Relaxed structures from a DFT study of Zr at the Σ5 (310)[001] symmetric tilt grain boundary in fcc Cu

They can include metastable forms and reference structures, such as a clean host or a free molecule. Learned potentials proposed many of the starting structures, and made any amorphous part.

A periodic cell (Cu159Zr), relaxed in r2SCAN with the first 24 atoms held:
160
Lattice="7.1513 5.6536 0 -7.1513 5.6536 0 0 0 23.2678" pbc="T T T"
Cu 0.894 0.896 0
Cu -4.469 4.713 0
Cu -0.894 4.713 0
Cu 2.682 4.714 0
Cu -2.682 6.549 0
Cu 0.894 6.549 0
Cu 4.47 6.549 0
Cu -0.894 10.367 0
Cu -2.681 3.13 1.147
Cu 0.894 3.131 1.147
Cu -2.682 8.784 1.147
Cu 0.894 8.784 1.147
Cu -0.894 1.404 1.563
Cu -4.469 7.059 1.563
Cu -0.894 7.058 1.563
Cu 2.682 7.058 1.563
Cu -0.894 1.404 21.704
Cu -4.469 7.059 21.704
Cu -0.894 7.058 21.704
Cu 2.682 7.058 21.704
Cu -2.681 3.13 22.12
Cu 0.894 3.131 22.12
Cu -2.682 8.784 22.12
Cu 0.894 8.784 22.12
Cu -6.249 5.364 2.088
Cu -2.676 5.364 2.096
Cu 0.889 5.364 2.096
Cu 4.464 5.364 2.09
Cu -4.467 3.709 2.695
Cu -0.893 3.707 2.693
Cu 2.68 3.71 2.695
Cu -0.893 9.369 2.69
Cu 0.9 1.972 3.278
Cu -2.676 7.626 3.284
Cu 0.889 7.627 3.283
Cu 4.464 7.625 3.278
Cu -0.893 5.945 3.829
Cu -4.454 5.952 3.816
Cu 2.669 5.953 3.816
Cu 6.259 5.96 3.796
Cu -2.675 4.256 4.383
Cu 0.889 4.256 4.384
Cu 4.465 4.275 4.368
Cu 0.901 9.93 4.367
Cu -0.891 8.233 4.949
Cu -0.891 2.571 4.953
Cu 2.691 2.57 4.959
Cu 2.677 8.224 4.957
Cu 0.908 0.882 5.5
Cu -2.669 6.521 5.53
Cu 0.885 6.521 5.53
Cu 4.459 6.536 5.501
Cu -0.89 10.526 6.037
Cu -4.447 4.843 6.072
Cu -0.891 4.813 6.099
Cu 2.664 4.843 6.072
Cu -2.676 8.824 6.615
Cu 0.894 8.825 6.613
Cu -2.693 3.132 6.666
Cu 0.911 3.131 6.667
Cu -0.89 1.473 7.189
Cu -4.438 7.104 7.219
Cu -0.89 7.091 7.203
Cu 2.658 7.105 7.217
Cu -6.216 5.46 7.731
Cu 4.435 5.462 7.731
Cu -2.658 5.387 7.809
Cu 0.876 5.386 7.811
Cu -4.481 3.76 8.336
Cu 2.702 3.759 8.335
Cu -0.89 9.454 8.267
Cu -0.889 3.683 8.364
Cu -2.605 7.695 8.835
Cu 0.829 7.698 8.833
Cu 0.977 1.996 8.961
Cu 4.392 7.653 8.961
Cu 6.26 6.046 9.364
Cu -0.885 5.957 9.543
Cu -4.328 6.036 9.554
Cu 2.548 6.036 9.556
Cu 4.455 4.521 9.992
Cu 0.915 10.178 9.996
Cu -2.7 4.234 10.116
Cu 0.922 4.226 10.118
Cu -0.893 2.512 10.492
Cu 2.909 2.605 10.487
Cu 2.464 8.262 10.488
Zr -0.889 8.414 10.77
Cu 1.09 1.126 11.522
Cu 4.275 6.778 11.53
Cu 6.257 5.348 11.625
Cu -4.539 4.743 11.664
Cu -0.889 4.737 11.652
Cu 2.764 4.737 11.664
Cu -2.732 6.477 11.79
Cu 0.957 6.475 11.792
Cu -0.888 2.407 12.785
Cu 2.761 2.489 12.8
Cu 2.608 8.149 12.801
Cu 4.639 4.15 13.13
Cu -0.886 7.908 13.12
Cu 0.734 9.808 13.124
Cu 0.933 4.148 13.185
Cu -2.71 4.15 13.188
Cu -0.888 5.731 13.838
Cu -4.518 5.867 13.769
Cu 2.737 5.869 13.766
Cu 6.26 5.905 13.905
Cu 0.927 1.906 14.36
Cu -2.748 7.51 14.446
Cu 4.446 7.562 14.359
Cu 0.971 7.511 14.45
Cu -4.494 3.643 14.945
Cu -0.889 3.575 14.95
Cu 2.714 3.641 14.943
Cu -0.889 9.308 15.028
Cu -6.246 5.311 15.508
Cu -2.7 5.277 15.494
Cu 0.923 5.276 15.494
Cu 4.464 5.311 15.507
Cu -0.891 6.997 16.046
Cu -0.891 1.362 16.089
Cu -4.487 7 16.082
Cu 2.709 7 16.082
Cu -2.687 3.052 16.638
Cu 0.907 3.051 16.637
Cu -2.686 8.71 16.654
Cu 0.904 8.711 16.656
Cu -4.469 4.755 17.212
Cu -0.891 4.753 17.184
Cu 2.686 4.753 17.211
Cu -0.893 10.423 17.226
Cu -2.678 6.447 17.746
Cu 0.895 6.447 17.746
Cu 0.895 0.799 17.768
Cu 4.474 6.452 17.769
Cu -0.892 2.51 18.323
Cu 2.684 2.502 18.328
Cu -0.893 8.155 18.317
Cu 2.682 8.157 18.329
Cu -2.678 4.21 18.894
Cu 0.893 4.21 18.894
Cu 4.471 4.208 18.906
Cu 0.895 9.862 18.907
Cu -0.893 5.904 19.446
Cu -4.467 5.906 19.459
Cu 2.681 5.906 19.458
Cu 6.26 5.909 19.465
Cu 0.895 1.937 19.993
Cu -2.679 7.585 19.989
Cu 0.892 7.585 19.989
Cu 4.472 7.591 19.993
Cu -4.467 3.683 20.575
Cu -0.894 3.684 20.573
Cu 2.68 3.683 20.575
Cu -0.894 9.336 20.576
Cu -2.678 5.349 21.176
Cu 0.891 5.35 21.176
Cu 4.47 5.35 21.18
Cu -6.256 5.35 21.18

A periodic cell (Cu159Zr), relaxed in r2SCAN with the first 24 atoms held:
160
Lattice="7.1513 5.6536 0 -7.1513 5.6536 0 0 0 23.2678" pbc="T T T"
Cu 0.894 0.896 0
Cu -4.469 4.713 0
Cu -0.894 4.713 0
Cu 2.682 4.714 0
Cu -2.682 6.549 0
Cu 0.894 6.549 0
Cu 4.47 6.549 0
Cu -0.894 10.367 0
Cu -2.681 3.13 1.147
Cu 0.894 3.131 1.147
Cu -2.682 8.784 1.147
Cu 0.894 8.784 1.147
Cu -0.894 1.404 1.563
Cu -4.469 7.059 1.563
Cu -0.894 7.058 1.563
Cu 2.682 7.058 1.563
Cu -0.894 1.404 21.704
Cu -4.469 7.059 21.704
Cu -0.894 7.058 21.704
Cu 2.682 7.058 21.704
Cu -2.681 3.13 22.12
Cu 0.894 3.131 22.12
Cu -2.682 8.784 22.12
Cu 0.894 8.784 22.12
Cu -6.26 5.356 2.089
Cu -2.684 5.356 2.094
Cu 0.897 5.357 2.087
Cu 4.472 5.356 2.091
Cu -4.471 3.694 2.698
Cu -0.892 3.697 2.694
Cu 2.684 3.698 2.691
Cu -0.894 9.35 2.693
Cu 0.888 1.953 3.283
Cu -2.682 7.608 3.268
Cu 0.9 7.606 3.28
Cu 4.469 7.606 3.284
Cu -4.48 5.931 3.811
Cu -0.885 5.932 3.807
Cu 2.692 5.928 3.816
Cu 6.253 5.928 3.819
Cu -2.682 4.235 4.368
Cu 0.906 4.242 4.367
Cu 4.472 4.232 4.377
Cu 0.886 9.891 4.372
Cu 2.687 2.542 4.944
Cu -0.894 8.192 4.948
Cu -0.9 2.542 4.954
Cu 2.688 8.185 4.961
Cu 0.881 0.837 5.523
Cu -2.683 6.5 5.478
Cu 0.914 6.489 5.518
Cu 4.473 6.487 5.531
Cu -4.476 4.792 6.047
Cu -0.884 4.805 6.041
Cu 2.708 4.806 6.083
Cu -0.908 10.451 6.086
Cu 0.903 3.116 6.605
Cu 0.89 8.748 6.621
Cu -2.683 3.101 6.651
Cu -2.679 8.745 6.656
Cu -0.911 1.417 7.218
Cu -4.464 7.045 7.186
Cu -0.895 7.048 7.192
Cu 2.715 7.066 7.25
Cu -2.685 5.379 7.67
Cu -6.268 5.331 7.754
Cu 0.924 5.372 7.751
Cu 4.481 5.373 7.831
Cu -4.496 3.698 8.316
Cu -0.867 3.713 8.289
Cu 2.696 3.661 8.316
Cu -0.893 9.305 8.335
Cu 0.917 1.953 8.801
Cu -2.691 7.506 8.926
Cu 0.883 7.616 8.856
Cu 4.496 7.664 9.003
Cu -4.58 5.921 9.485
Cu 2.71 5.919 9.535
Cu 6.309 5.896 9.469
Cu -0.813 5.958 9.485
Cu -2.672 4.477 9.852
Cu 4.492 4.094 10.036
Cu 0.923 4.276 9.999
Cu 0.788 9.91 10.192
Cu -0.678 2.505 10.44
Cu 2.625 2.446 10.473
Cu -0.871 8.136 10.491
Cu 2.528 8.167 10.456
Cu 0.799 0.799 11.629
Cu -2.657 3.068 11.633
Cu 2.641 4.603 11.632
Cu -4.432 4.788 11.632
Cu -0.881 4.765 11.633
Zr 4.746 6.23 11.639
Cu 0.917 6.528 11.633
Cu -2.667 6.626 11.633
Cu 2.619 2.441 12.795
Cu -0.674 2.503 12.826
Cu -0.868 8.127 12.774
Cu 2.53 8.171 12.814
Cu 0.785 9.905 13.069
Cu 4.49 4.084 13.223
Cu 0.925 4.276 13.265
Cu -2.674 4.473 13.417
Cu 2.711 5.917 13.733
Cu -4.584 5.914 13.783
Cu 6.311 5.891 13.798
Cu -0.81 5.954 13.784
Cu -2.691 7.499 14.335
Cu 4.498 7.662 14.267
Cu 0.886 7.612 14.41
Cu 0.917 1.951 14.468
Cu 2.697 3.658 14.949
Cu -0.893 9.3 14.929
Cu -4.498 3.694 14.955
Cu -0.868 3.711 14.977
Cu 4.483 5.369 15.433
Cu -6.268 5.326 15.513
Cu 0.927 5.368 15.516
Cu -2.684 5.378 15.597
Cu -0.911 1.413 16.05
Cu 2.715 7.061 16.018
Cu -4.462 7.041 16.079
Cu -0.893 7.047 16.074
Cu -2.683 3.099 16.616
Cu -2.676 8.742 16.61
Cu 0.892 8.744 16.646
Cu 0.904 3.114 16.661
Cu -4.476 4.791 17.222
Cu -0.885 4.804 17.225
Cu 2.71 4.802 17.184
Cu -0.909 10.447 17.18
Cu 0.882 0.835 17.743
Cu 0.914 6.486 17.749
Cu 4.473 6.485 17.734
Cu -2.68 6.498 17.788
Cu -0.9 2.539 18.312
Cu 2.688 2.539 18.323
Cu -0.893 8.19 18.32
Cu 2.689 8.183 18.306
Cu -2.681 4.235 18.899
Cu 0.907 4.241 18.899
Cu 4.474 4.23 18.89
Cu 0.887 9.89 18.895
Cu 6.253 5.927 19.447
Cu -4.479 5.93 19.457
Cu -0.885 5.931 19.461
Cu 2.692 5.925 19.451
Cu 0.889 1.953 19.983
Cu -2.68 7.608 19.999
Cu 0.9 7.604 19.986
Cu 4.471 7.604 19.983
Cu -4.471 3.693 20.569
Cu -0.892 3.697 20.573
Cu 2.683 3.696 20.577
Cu -0.894 9.349 20.575
Cu -6.26 5.356 21.177
Cu -2.682 5.357 21.173
Cu 0.898 5.357 21.179
Cu 4.472 5.356 21.175

A slab (Cu159Zr), relaxed in r2SCAN with the first 24 atoms held:
160
Lattice="7.1513 5.6536 0 -7.1513 5.6536 0 0 0 35.08" pbc="T T F"
Cu -0.896 1.426 16.55
Cu -4.472 7.081 16.55
Cu -0.896 7.08 16.55
Cu 2.679 7.08 16.55
Cu -2.684 3.153 16.962
Cu 0.891 3.153 16.962
Cu -2.684 8.807 16.962
Cu 0.891 8.807 16.962
Cu 0.891 0.918 18.105
Cu -4.472 4.739 18.09
Cu -0.896 4.739 18.09
Cu 2.679 4.74 18.09
Cu -2.684 6.572 18.105
Cu 0.891 6.572 18.105
Cu 4.467 6.572 18.105
Cu -0.896 10.393 18.09
Cu -2.684 3.146 19.253
Cu 0.891 3.147 19.253
Cu -2.684 8.8 19.253
Cu 0.891 8.8 19.253
Cu -0.896 1.416 19.671
Cu -4.472 7.071 19.671
Cu -0.896 7.07 19.671
Cu 2.679 7.07 19.671
Cu -4.465 4.874 6.497
Cu -0.889 4.874 6.496
Cu 2.686 4.874 6.496
Cu -0.889 10.528 6.497
Cu 0.899 0.874 7.001
Cu -2.677 6.527 7
Cu 0.899 6.527 7
Cu 4.474 6.527 7
Cu -0.89 2.561 7.477
Cu 2.686 2.561 7.477
Cu -0.89 8.214 7.476
Cu 2.686 8.214 7.477
Cu -2.677 4.227 8.012
Cu 0.898 4.227 8.012
Cu 4.474 4.227 8.011
Cu 0.899 9.88 8.011
Cu -4.466 5.982 8.636
Cu -0.89 5.981 8.635
Cu 2.686 5.981 8.635
Cu 6.261 5.982 8.636
Cu 0.897 2.028 9.193
Cu -2.679 7.681 9.193
Cu 0.897 7.681 9.193
Cu 4.473 7.682 9.193
Cu -0.891 9.363 9.749
Cu -4.467 3.71 9.75
Cu -0.892 3.71 9.75
Cu 2.684 3.71 9.75
Cu -6.255 5.392 10.312
Cu -2.679 5.393 10.312
Cu 0.896 5.393 10.312
Cu 4.472 5.392 10.312
Cu -0.892 1.437 10.884
Cu -4.467 7.09 10.884
Cu -0.892 7.09 10.883
Cu 2.684 7.09 10.883
Cu -2.68 3.133 11.454
Cu 0.895 3.133 11.454
Cu -2.68 8.786 11.453
Cu 0.896 8.786 11.453
Cu -4.467 4.828 12.017
Cu -0.892 4.827 12.018
Cu 2.683 4.827 12.017
Cu -0.892 10.481 12.016
Cu 0.895 0.863 12.578
Cu -2.68 6.517 12.578
Cu 0.895 6.517 12.578
Cu 4.471 6.517 12.578
Cu -0.893 2.563 13.145
Cu 2.683 2.563 13.144
Cu -0.893 8.216 13.144
Cu 2.682 8.217 13.144
Cu -2.683 4.262 13.718
Cu 0.893 4.262 13.719
Cu 4.469 4.262 13.718
Cu 0.893 9.916 13.717
Cu -4.471 5.955 14.284
Cu -0.895 5.955 14.285
Cu 2.68 5.955 14.284
Cu 6.256 5.955 14.283
Cu 0.892 1.978 14.823
Cu -2.683 7.631 14.824
Cu 0.892 7.631 14.824
Cu 4.467 7.631 14.824
Cu -4.472 3.718 15.403
Cu -0.896 3.718 15.404
Cu 2.68 3.718 15.403
Cu -0.896 9.372 15.402
Cu -6.259 5.38 16.005
Cu -2.684 5.379 16.006
Cu 0.892 5.379 16.006
Cu 4.468 5.38 16.005
Cu -6.253 5.375 20.2
Cu -2.681 5.372 20.203
Cu 0.886 5.372 20.203
Cu 4.459 5.375 20.201
Cu -4.467 3.713 20.802
Cu -0.897 3.706 20.808
Cu 2.674 3.714 20.801
Cu -0.897 9.375 20.788
Cu 0.894 1.97 21.393
Cu -2.684 7.626 21.391
Cu 0.891 7.627 21.392
Cu 4.466 7.623 21.394
Cu -4.459 5.947 21.935
Cu -0.895 5.941 21.933
Cu 2.67 5.947 21.933
Cu 6.256 5.953 21.921
Cu -2.676 4.249 22.5
Cu 0.886 4.249 22.5
Cu 4.467 4.262 22.476
Cu 0.895 9.917 22.477
Cu -0.894 8.217 23.05
Cu -0.895 2.55 23.082
Cu 2.683 2.564 23.068
Cu 2.679 8.216 23.068
Cu 0.905 0.861 23.637
Cu -2.668 6.515 23.64
Cu 0.878 6.513 23.64
Cu 4.459 6.513 23.637
Cu -4.453 4.824 24.19
Cu -0.896 4.812 24.209
Cu 2.665 4.825 24.19
Cu -0.894 10.489 24.165
Cu -2.674 8.801 24.738
Cu 0.886 8.798 24.738
Cu -2.684 3.103 24.785
Cu 0.894 3.105 24.786
Cu -0.893 1.409 25.349
Cu -4.441 7.095 25.33
Cu 2.651 7.094 25.332
Cu -0.894 7.108 25.359
Cu -6.228 5.418 25.879
Cu -2.636 5.405 25.919
Cu 0.846 5.405 25.92
Cu 4.44 5.42 25.88
Cu -4.469 3.705 26.417
Cu -0.894 3.663 26.448
Cu 2.683 3.705 26.417
Cu -0.894 9.439 26.41
Cu -2.64 7.72 27.044
Cu 0.854 7.721 27.046
Cu 0.928 1.891 27.112
Cu 4.436 7.546 27.113
Cu 6.257 5.947 27.636
Cu -4.344 5.962 27.607
Cu 2.557 5.963 27.608
Zr -0.894 5.931 28.019
Cu -2.814 4.107 28.114
Cu 1.029 4.106 28.113
Cu 4.381 4.369 28.087
Cu 0.983 10.023 28.087
Cu 2.801 2.541 28.621
Cu -0.893 2.676 28.614
Cu 2.565 8.197 28.621
Cu -0.894 8.585 28.641

A slab (Cu159Zr), relaxed in r2SCAN with the first 24 atoms held:
160
Lattice="7.1513 5.6536 0 -7.1513 5.6536 0 0 0 35.08" pbc="T T F"
Cu -0.896 1.426 16.55
Cu -4.472 7.081 16.55
Cu -0.896 7.08 16.55
Cu 2.679 7.08 16.55
Cu -2.684 3.153 16.962
Cu 0.891 3.153 16.962
Cu -2.684 8.807 16.962
Cu 0.891 8.807 16.962
Cu 0.891 0.918 18.105
Cu -4.472 4.739 18.09
Cu -0.896 4.739 18.09
Cu 2.679 4.74 18.09
Cu -2.684 6.572 18.105
Cu 0.891 6.572 18.105
Cu 4.467 6.572 18.105
Cu -0.896 10.393 18.09
Cu -2.684 3.146 19.253
Cu 0.891 3.147 19.253
Cu -2.684 8.8 19.253
Cu 0.891 8.8 19.253
Cu -0.896 1.416 19.671
Cu -4.472 7.071 19.671
Cu -0.896 7.07 19.671
Cu 2.679 7.07 19.671
Cu -4.546 4.773 6.439
Cu -0.816 4.771 6.444
Cu 2.627 4.865 6.487
Cu -0.836 10.519 6.485
Zr -2.681 6.72 6.611
Cu 0.949 0.882 6.959
Cu 0.842 6.534 6.962
Cu 4.472 6.495 6.988
Cu -0.885 2.525 7.473
Cu 2.573 2.639 7.533
Cu 2.676 8.179 7.471
Cu -0.781 8.292 7.531
Cu -2.682 4.231 7.932
Cu 4.472 4.194 7.951
Cu 0.86 4.267 8.075
Cu 0.932 9.922 8.073
Cu -4.432 5.996 8.609
Cu -0.929 5.997 8.61
Cu 2.678 5.97 8.628
Cu 6.264 5.969 8.627
Cu 0.873 2.014 9.208
Cu -2.681 7.689 9.173
Cu 0.917 7.67 9.21
Cu 4.472 7.665 9.18
Cu -4.45 3.704 9.742
Cu -0.912 3.706 9.742
Cu 2.683 3.723 9.781
Cu -0.892 9.374 9.78
Cu -6.249 5.394 10.322
Cu -2.682 5.391 10.281
Cu 0.889 5.396 10.322
Cu 4.472 5.383 10.301
Cu -0.901 1.429 10.886
Cu -4.467 7.095 10.879
Cu -0.895 7.095 10.879
Cu 2.694 7.082 10.886
Cu -2.681 3.132 11.449
Cu 0.885 3.136 11.458
Cu -2.681 8.786 11.467
Cu 0.903 8.787 11.457
Cu -4.461 4.829 12.012
Cu -0.903 4.83 12.012
Cu 2.687 4.829 12.03
Cu -0.897 10.482 12.03
Cu 0.897 0.865 12.574
Cu -2.682 6.516 12.567
Cu 0.892 6.518 12.575
Cu 4.47 6.515 12.582
Cu -0.898 2.565 13.146
Cu 2.679 2.564 13.144
Cu -0.892 8.219 13.145
Cu 2.685 8.218 13.146
Cu -2.683 4.262 13.72
Cu 0.888 4.264 13.719
Cu 4.468 4.263 13.731
Cu 0.898 9.918 13.718
Cu -4.469 5.956 14.283
Cu -0.898 5.956 14.283
Cu 2.676 5.956 14.286
Cu 6.259 5.955 14.286
Cu 0.892 1.978 14.822
Cu -2.684 7.63 14.821
Cu 0.892 7.632 14.822
Cu 4.468 7.631 14.825
Cu -4.471 3.719 15.405
Cu -0.897 3.719 15.405
Cu 2.678 3.718 15.405
Cu -0.894 9.371 15.405
Cu -6.257 5.379 16.007
Cu -2.684 5.38 16.008
Cu 0.89 5.379 16.007
Cu 4.468 5.38 16.008
Cu -6.26 5.373 20.199
Cu -2.685 5.373 20.2
Cu 0.891 5.373 20.2
Cu 4.467 5.373 20.2
Cu -4.472 3.713 20.802
Cu -0.897 3.713 20.802
Cu 2.68 3.713 20.801
Cu -0.896 9.367 20.802
Cu 0.892 1.97 21.392
Cu -2.683 7.624 21.393
Cu 0.892 7.624 21.393
Cu 4.468 7.623 21.393
Cu -4.47 5.945 21.932
Cu -0.894 5.945 21.932
Cu 2.682 5.945 21.932
Cu 6.257 5.945 21.932
Cu -2.682 4.256 22.488
Cu 0.894 4.256 22.488
Cu 4.47 4.256 22.489
Cu 0.894 9.91 22.488
Cu -0.894 2.56 23.067
Cu 2.682 2.561 23.067
Cu -0.893 8.214 23.067
Cu 2.682 8.214 23.067
Cu 0.894 0.86 23.637
Cu -2.682 6.513 23.637
Cu 0.894 6.513 23.637
Cu 4.469 6.513 23.637
Cu -4.47 4.822 24.195
Cu -0.894 4.822 24.195
Cu 2.681 4.822 24.195
Cu -0.894 10.476 24.195
Cu -2.682 3.127 24.762
Cu 0.894 3.127 24.762
Cu -2.682 8.781 24.762
Cu 0.894 8.781 24.762
Cu -0.894 1.441 25.333
Cu -4.469 7.095 25.332
Cu -0.894 7.095 25.332
Cu 2.682 7.095 25.333
Cu -6.257 5.412 25.892
Cu -2.682 5.412 25.892
Cu 0.894 5.412 25.892
Cu 4.47 5.412 25.892
Cu -4.468 3.713 26.442
Cu -0.892 3.713 26.442
Cu 2.683 3.713 26.442
Cu -0.892 9.366 26.442
Cu 0.897 1.958 27.067
Cu -2.679 7.611 27.067
Cu 0.897 7.611 27.067
Cu 4.472 7.612 27.067
Cu -4.468 5.945 27.606
Cu -0.892 5.945 27.606
Cu 2.684 5.944 27.607
Cu 6.259 5.944 27.607
Cu -2.679 4.256 28.079
Cu 0.896 4.257 28.079
Cu 4.472 4.256 28.079
Cu 0.897 9.91 28.079
Cu -0.892 2.604 28.58
Cu 2.684 2.604 28.58
Cu -0.892 8.258 28.58
Cu 2.684 8.257 28.58

A slab (Cu159Zr), relaxed in r2SCAN with the first 24 atoms held:
160
Lattice="7.1513 5.6536 0 -7.1513 5.6536 0 0 0 35.08" pbc="T T F"
Cu -0.896 1.426 16.55
Cu -4.472 7.081 16.55
Cu -0.896 7.08 16.55
Cu 2.679 7.08 16.55
Cu -2.684 3.153 16.962
Cu 0.891 3.153 16.962
Cu -2.684 8.807 16.962
Cu 0.891 8.807 16.962
Cu 0.891 0.918 18.105
Cu -4.472 4.739 18.09
Cu -0.896 4.739 18.09
Cu 2.679 4.74 18.09
Cu -2.684 6.572 18.105
Cu 0.891 6.572 18.105
Cu 4.467 6.572 18.105
Cu -0.896 10.393 18.09
Cu -2.684 3.146 19.253
Cu 0.891 3.147 19.253
Cu -2.684 8.8 19.253
Cu 0.891 8.8 19.253
Cu -0.896 1.416 19.671
Cu -4.472 7.071 19.671
Cu -0.896 7.07 19.671
Cu 2.679 7.07 19.671
Cu -4.465 4.875 6.496
Cu -0.89 4.874 6.496
Cu 2.686 4.875 6.496
Cu -0.889 10.529 6.497
Cu 0.899 0.875 7
Cu -2.677 6.527 7
Cu 0.899 6.528 6.999
Cu 4.474 6.528 7
Cu -0.889 2.561 7.477
Cu 2.686 2.562 7.476
Cu -0.889 8.215 7.476
Cu 2.686 8.215 7.476
Cu -2.677 4.227 8.011
Cu 0.898 4.228 8.011
Cu 4.474 4.228 8.012
Cu 0.899 9.882 8.012
Cu -4.466 5.982 8.636
Cu -0.89 5.982 8.634
Cu 2.685 5.982 8.635
Cu 6.261 5.982 8.636
Cu 0.898 2.029 9.193
Cu -2.678 7.683 9.192
Cu 0.897 7.682 9.192
Cu 4.472 7.682 9.194
Cu -4.467 3.711 9.75
Cu 2.684 3.711 9.75
Cu -0.892 9.364 9.749
Cu -0.891 3.711 9.75
Cu -6.255 5.394 10.312
Cu -2.679 5.394 10.311
Cu 0.895 5.394 10.311
Cu 4.472 5.393 10.312
Cu -0.891 1.437 10.883
Cu -4.466 7.091 10.884
Cu -0.891 7.09 10.883
Cu 2.683 7.091 10.883
Cu -2.68 3.134 11.454
Cu 0.896 3.134 11.454
Cu -2.68 8.787 11.453
Cu 0.895 8.787 11.453
Cu -4.468 4.828 12.017
Cu -0.892 4.827 12.018
Cu 2.684 4.828 12.017
Cu -0.892 10.482 12.015
Cu 0.896 0.864 12.577
Cu -2.68 6.516 12.578
Cu 0.895 6.516 12.578
Cu 4.47 6.518 12.576
Cu -0.893 2.563 13.144
Cu 2.683 2.564 13.145
Cu -0.893 8.217 13.144
Cu 2.682 8.217 13.144
Cu -2.683 4.262 13.72
Cu 0.894 4.263 13.72
Cu 4.469 4.263 13.718
Cu 0.893 9.916 13.717
Cu -4.472 5.955 14.284
Cu -0.895 5.955 14.284
Cu 2.681 5.955 14.284
Cu 6.256 5.955 14.282
Cu 0.893 1.978 14.823
Cu -2.684 7.631 14.823
Cu 0.893 7.631 14.823
Cu 4.467 7.631 14.823
Cu -4.473 3.718 15.404
Cu -0.896 3.717 15.401
Cu 2.68 3.719 15.405
Cu -0.896 9.371 15.404
Cu -6.26 5.38 16.005
Cu -2.684 5.38 16.006
Cu 0.892 5.38 16.006
Cu 4.469 5.379 16.006
Cu -6.256 5.372 20.201
Cu -2.682 5.374 20.203
Cu 0.888 5.374 20.204
Cu 4.463 5.371 20.202
Cu -4.47 3.712 20.801
Cu -0.896 3.712 20.81
Cu 2.677 3.71 20.802
Cu -0.896 9.362 20.807
Cu 0.884 1.967 21.388
Cu -2.679 7.624 21.398
Cu 0.887 7.625 21.399
Cu 4.474 7.621 21.388
Cu -4.47 5.945 21.933
Cu -0.895 5.944 21.946
Cu 2.679 5.944 21.933
Cu 6.255 5.954 21.909
Cu -2.685 4.253 22.498
Cu 0.896 4.252 22.497
Cu 4.462 4.261 22.483
Cu 0.899 9.916 22.482
Cu 2.662 2.553 23.05
Cu 2.702 8.208 23.049
Cu -0.895 2.546 23.079
Cu -0.895 8.217 23.097
Cu 0.903 0.876 23.649
Cu -2.694 6.499 23.642
Cu 0.905 6.5 23.643
Cu 4.459 6.53 23.648
Cu -0.894 10.524 24.148
Cu -4.476 4.828 24.214
Cu -0.893 4.783 24.199
Cu 2.684 4.829 24.211
Cu -2.725 8.774 24.725
Cu 0.935 8.773 24.724
Cu -2.697 3.137 24.792
Cu 0.907 3.135 24.792
Cu -0.893 7.008 25.32
Cu -0.896 1.443 25.377
Cu -4.453 7.132 25.362
Cu 2.664 7.131 25.361
Cu -2.721 5.413 25.915
Cu 0.93 5.412 25.915
Cu -6.219 5.484 25.922
Cu 4.43 5.482 25.922
Cu -4.54 3.724 26.507
Cu 2.751 3.723 26.507
Cu -0.894 3.753 26.462
Zr -0.893 9.341 26.56
Cu 0.87 2.023 27.103
Cu 4.492 7.679 27.101
Cu -2.749 7.534 27.214
Cu 0.965 7.533 27.217
Cu -0.893 5.976 27.625
Cu -4.556 5.953 27.667
Cu 2.77 5.951 27.67
Cu 6.253 6.05 27.771
Cu -2.715 4.328 28.103
Cu 0.928 4.326 28.104
Cu 4.442 4.269 28.327
Cu 0.923 9.927 28.328
Cu -0.896 2.76 28.649
Cu 2.611 2.612 28.661
Cu 2.754 8.267 28.663
Cu -0.893 8.205 28.826
